Relaxed structures: R-3m Ba2NF(0001) on P63/mmc WSe2(0001)

6 cells of Ba2NF(0001) on 8 of WSe2(0001), with [1-100] along [11-20]; the film is strained by −4.2% and −4.2% in the plane and +3.6% along its normal. The learned potential PET-MAD placed the film on the substrate, for up to three pairs of terminations. DFT then relaxed up to 6 Å on each side of the interface, with the rest of the substrate held and the rest of the film rigid, and the same atoms of each slab alone.

The interface (48 Ba, 24 F, 24 N, 64 Se and 32 W atoms), relaxed in r2SCAN+rVV10:
192
Lattice="6.5986 0 0 0 11.4292 0 0 0 67.2" pbc="T T F"
Se 1.656 0.946 7.596
Se 4.955 0.946 7.596
Se 0.006 3.803 7.596
Se 3.306 3.803 7.596
Se 1.656 6.66 7.596
Se 4.955 6.66 7.596
Se 0.006 9.518 7.596
Se 3.306 9.518 7.596
W 0.004 1.898 9.26
W 3.303 1.898 9.26
W 1.653 4.755 9.26
W 4.953 4.755 9.26
W 0.004 7.613 9.26
W 3.303 7.613 9.26
W 1.653 10.47 9.26
W 4.953 10.47 9.26
Se 1.653 0.945 10.92
Se 4.953 0.945 10.92
Se 0.004 3.803 10.92
Se 3.303 3.803 10.92
Se 1.653 6.66 10.92
Se 4.953 6.66 10.92
Se 0.004 9.517 10.92
Se 3.303 9.517 10.92
Se 0 1.905 14.236
Se 3.299 1.905 14.236
Se 1.65 4.762 14.236
Se 4.949 4.762 14.236
Se 0 7.619 14.236
Se 3.299 7.619 14.236
Se 1.65 10.477 14.236
Se 4.949 10.477 14.236
W 1.65 0.952 15.902
W 4.949 0.952 15.902
W 0 3.81 15.902
W 3.299 3.81 15.902
W 1.65 6.667 15.902
W 4.949 6.667 15.902
W 0 9.524 15.902
W 3.299 9.524 15.902
Se 0 1.905 17.569
Se 3.299 1.905 17.569
Se 1.65 4.762 17.569
Se 4.949 4.762 17.569
Se 0 7.619 17.569
Se 3.299 7.619 17.569
Se 1.65 10.477 17.569
Se 4.949 10.477 17.569
Se 1.65 0.952 20.778
Se 4.949 0.952 20.778
Se 0 3.81 20.778
Se 3.299 3.81 20.778
Se 1.65 6.667 20.778
Se 4.949 6.667 20.778
Se 0 9.524 20.778
Se 3.299 9.524 20.778
W 0 1.905 22.444
W 3.299 1.905 22.444
W 1.65 4.762 22.444
W 4.949 4.762 22.444
W 0 7.619 22.444
W 3.299 7.619 22.444
W 1.65 10.477 22.444
W 4.949 10.477 22.444
Se 1.65 0.952 24.11
Se 4.949 0.952 24.11
Se 0 3.81 24.11
Se 3.299 3.81 24.11
Se 1.65 6.667 24.11
Se 4.949 6.667 24.11
Se 0 9.524 24.11
Se 3.299 9.524 24.11
Se 3.265 1.845 27.366
Se 6.568 1.851 27.365
Se 1.607 4.73 27.365
Se 4.907 4.723 27.363
Se 3.265 7.581 27.402
Se 6.561 7.578 27.4
Se 1.612 10.412 27.404
Se 4.913 10.42 27.399
W 1.618 0.904 29.041
W 4.918 0.91 29.044
W 3.251 3.757 29.019
W 6.561 3.762 29.023
W 1.614 6.619 29.058
W 4.912 6.613 29.059
W 3.265 9.48 29.078
W 6.557 9.475 29.079
Se 3.264 1.864 30.704
Se 6.578 1.87 30.691
Se 1.609 4.701 30.711
Se 4.893 4.684 30.675
Se 3.264 7.561 30.74
Se 6.566 7.556 30.729
Se 1.61 10.44 30.744
Se 4.911 10.46 30.728
F 5.423 8.981 33.232
F 5.363 1.356 33.26
F 5.517 5.264 33.328
Ba 3.182 1.389 34.493
Ba 6.567 3.274 34.492
Ba 3.238 5.216 34.467
Ba 0.024 7.146 34.541
Ba 3.224 9.013 34.483
Ba 6.555 10.909 34.51
N 4.286 3.298 35.873
N 4.281 7.12 35.901
N 4.286 10.911 35.887
N 0.962 1.393 36.285
N 0.984 5.195 36.271
N 0.963 9.022 36.319
Ba 5.387 1.399 37.569
Ba 2.135 3.303 37.644
Ba 5.404 5.204 37.556
Ba 5.387 9.022 37.594
Ba 2.144 7.106 37.663
Ba 2.13 10.922 37.661
F 3.183 1.393 39.509
F 6.482 3.298 39.509
F 3.183 5.203 39.509
F 6.482 7.108 39.509
F 3.183 9.013 39.509
F 6.482 10.918 39.509
Ba 0.983 1.392 41.361
Ba 4.282 3.297 41.361
Ba 0.983 5.202 41.361
Ba 4.282 7.106 41.361
Ba 0.983 9.011 41.361
Ba 4.282 10.916 41.361
N 5.384 1.391 42.909
N 2.085 3.296 42.909
N 5.384 5.201 42.909
N 2.085 7.106 42.909
N 5.384 9.011 42.909
N 2.085 10.916 42.909
Ba 3.184 1.393 44.459
Ba 6.483 3.298 44.459
Ba 3.184 5.203 44.459
Ba 6.483 7.108 44.459
Ba 3.184 9.013 44.459
Ba 6.483 10.918 44.459
F 0.983 1.393 46.313
F 4.283 3.298 46.313
F 0.983 5.203 46.313
F 4.283 7.108 46.313
F 0.983 9.013 46.313
F 4.283 10.918 46.313
Ba 5.382 1.392 48.165
Ba 2.082 3.297 48.165
Ba 5.382 5.202 48.165
Ba 2.082 7.106 48.165
Ba 5.382 9.011 48.165
Ba 2.082 10.916 48.165
N 3.184 1.391 49.714
N 6.484 3.296 49.714
N 3.184 5.201 49.714
N 6.484 7.106 49.714
N 3.184 9.011 49.714
N 6.484 10.916 49.714
Ba 0.984 1.393 51.263
Ba 4.284 3.298 51.263
Ba 0.984 5.203 51.263
Ba 4.284 7.108 51.263
Ba 0.984 9.013 51.263
Ba 4.284 10.918 51.263
F 5.382 1.393 53.118
F 2.083 3.298 53.118
F 5.382 5.203 53.118
F 2.083 7.108 53.118
F 5.382 9.013 53.118
F 2.083 10.918 53.118
Ba 3.183 1.393 55.009
Ba 3.183 5.203 55.009
Ba 3.183 9.013 55.009
Ba 6.473 3.303 55.088
Ba 6.473 7.113 55.088
Ba 6.473 10.922 55.088
N 4.284 3.29 56.424
N 4.284 7.1 56.424
N 4.284 10.91 56.424
N 0.989 1.4 56.733
N 0.989 5.21 56.733
N 0.989 9.019 56.733
Ba 2.097 3.299 58.146
Ba 2.097 7.109 58.146
Ba 2.097 10.919 58.146
Ba 5.401 1.396 58.189
Ba 5.401 5.205 58.189
Ba 5.401 9.015 58.189
F 6.504 3.3 59.553
F 6.504 7.11 59.553
F 6.504 10.919 59.553

The strained slab of R-3m Ba2NF(0001) alone (48 Ba, 24 F and 24 N atoms), relaxed in r2SCAN+rVV10:
96
Lattice="6.5986 0 0 0 11.4292 0 0 0 40.32" pbc="T T F"
F 5.382 1.383 7.005
F 5.382 5.192 7.005
F 5.382 9.002 7.005
Ba 6.506 3.287 8.34
Ba 6.506 7.097 8.34
Ba 6.506 10.907 8.34
Ba 3.195 1.382 8.374
Ba 3.195 5.191 8.374
Ba 3.195 9.001 8.374
N 4.286 3.287 9.754
N 4.286 7.096 9.754
N 4.286 10.906 9.754
N 0.969 1.382 10.109
N 0.969 5.192 10.109
N 0.969 9.001 10.109
Ba 5.392 1.382 11.435
Ba 5.392 5.192 11.435
Ba 5.392 9.002 11.435
Ba 2.106 3.286 11.51
Ba 2.106 7.096 11.51
Ba 2.106 10.906 11.51
F 3.191 1.38 13.357
F 6.49 3.284 13.357
F 3.191 5.189 13.357
F 6.49 7.094 13.357
F 3.191 8.999 13.357
F 6.49 10.904 13.357
Ba 0.99 1.378 15.209
Ba 4.29 3.283 15.209
Ba 0.99 5.188 15.209
Ba 4.29 7.093 15.209
Ba 0.99 8.998 15.209
Ba 4.29 10.902 15.209
N 5.392 1.378 16.758
N 2.092 3.283 16.758
N 5.392 5.188 16.758
N 2.092 7.092 16.758
N 5.392 8.997 16.758
N 2.092 10.902 16.758
Ba 3.192 1.38 18.307
Ba 6.491 3.284 18.307
Ba 3.192 5.189 18.307
Ba 6.491 7.094 18.307
Ba 3.192 8.999 18.307
Ba 6.491 10.904 18.307
F 0.991 1.38 20.162
F 4.29 3.284 20.162
F 0.991 5.189 20.162
F 4.29 7.094 20.162
F 0.991 8.999 20.162
F 4.29 10.904 20.162
Ba 5.389 1.378 22.014
Ba 2.09 3.283 22.014
Ba 5.389 5.188 22.014
Ba 2.09 7.093 22.014
Ba 5.389 8.998 22.014
Ba 2.09 10.902 22.014
N 3.192 1.378 23.562
N 6.492 3.283 23.562
N 3.192 5.188 23.562
N 6.492 7.092 23.562
N 3.192 8.997 23.562
N 6.492 10.902 23.562
Ba 0.992 1.38 25.111
Ba 4.292 3.284 25.111
Ba 0.992 5.189 25.111
Ba 4.292 7.094 25.111
Ba 0.992 8.999 25.111
Ba 4.292 10.904 25.111
F 5.39 1.38 26.966
F 2.091 3.284 26.966
F 5.39 5.189 26.966
F 2.091 7.094 26.966
F 5.39 8.999 26.966
F 2.091 10.904 26.966
Ba 3.191 1.38 28.857
Ba 6.481 3.289 28.936
Ba 3.191 5.189 28.857
Ba 6.481 7.099 28.936
Ba 3.191 8.999 28.857
Ba 6.481 10.909 28.936
N 4.291 3.277 30.272
N 4.291 7.086 30.272
N 4.291 10.896 30.272
N 0.997 1.386 30.581
N 0.997 5.196 30.581
N 0.997 9.006 30.581
Ba 5.408 1.382 32.037
Ba 2.105 3.286 31.994
Ba 5.408 5.192 32.037
Ba 2.105 7.096 31.994
Ba 5.408 9.002 32.037
Ba 2.105 10.905 31.994
F 6.512 3.286 33.402
F 6.512 7.096 33.402
F 6.512 10.906 33.402
